Crystal record: Ca2CoAlO6 (C2/m)

Ca2CoAlO6 was modelled from Ca2IrGaO6 (C2/m; itself a constructed crystal) by replacing Ga by Al, then replacing Ir by Co.

r2SCAN: meta-GGA DFT (VASP), gave the structure
LDA+SOC: plane-wave DFT (VASP), at the r2SCAN geometry
SevenNet-0: machine-learned potential, relaxed for itself
OFR2: meta-GGA DFT (VASP), at the r2SCAN geometry

Computing times, on virtual CPUs of a shared Intel Xeon server
Method | k-points | One run
r2SCAN (VASP) | 7×7×7 | not given
LDA+SOC (VASP) | 7×7×7 | not given
OFR2 (VASP) | 7×7×7 | not given
HSE06 (VASP) | 4×4×4 | not given
HSEsol (VASP) | 4×4×4 | not given
SevenNet-0 | n/a | under 1 s on 1 CPU
PBEsol+DMFT (w2dynamics) | 8×8×8 | 13 min on 8 CPUs
One run is the wall time to compute the 10-atom cell from scratch, at fixed geometry with those k-points, plus any analysis of its bands, orbitals and charges, which differs between methods. DMFT's k-points and times are for primitive cells, which can have fewer atoms, and one run covers its bands and all the iterations of its loop.

OFR2 is an orbital-free form of r2SCAN, made for metals, which takes the density's Laplacian in place of the kinetic energy density. The density of states is a broadened average over interpolated bands, and can be 20% or more from the value at the Fermi level itself. The spins were started parallel, and another order may lie lower. A review of the runs doubts the band gap from HSE06 (VASP) and HSEsol (VASP), as the run may have ended in a false, metastable or unconverged electronic or spin state.

data_Ca2CoAlO6
_symmetry_space_group_name_H-M 'C2/m'
_symmetry_Int_Tables_number 12
_cell_length_a 9.026
_cell_length_b 5.194
_cell_length_c 5.268
_cell_angle_alpha 90
_cell_angle_beta 125.54
_cell_angle_gamma 90
loop_
_atom_site_label
_atom_site_fract_x
_atom_site_fract_y
_atom_site_fract_z
O1 0.2511 0 0.188
O2 0.0329 0.2514 0.2859
Ca1 0.2499 0 0.7459
Al1 0 0 0
Co1 0 0.5 0.5

Property | Method and value
Formation energy (eV/atom) | r2SCAN gives −2.470
Spin moment per atom (μB) | r2SCAN gives 0.20, LDA+SOC gives 0.20, OFR2 gives 0.20
Volume per atom (Å³) | r2SCAN gives 10.05, SevenNet-0 gives 10.61
Density of states at E_F (states/eV per atom) | r2SCAN gives 0.39, LDA+SOC gives 0.48, OFR2 gives 0.47

It has no band gap in r2SCAN, and the states at the Fermi level are mainly O p and Co d. Dynamical mean-field theory (PBEsol+DMFT in w2dynamics; U = 8.1 eV and J = 0.88 eV on Co d; a static U of 8 eV on O p) describes the paramagnet at 600 K. Such results depend on U and J, and some true Mott insulators stay metals. The paramagnet is a bad metal, in which d electrons of Co scatter too strongly to form quasiparticles, so it has no mass enhancement. It has unscreened d moments of up to 1.8 μB.

At 0 K, SevenNet-0 finds it unstable, with imaginary vibration at the zone centre (down to 119i cm⁻¹).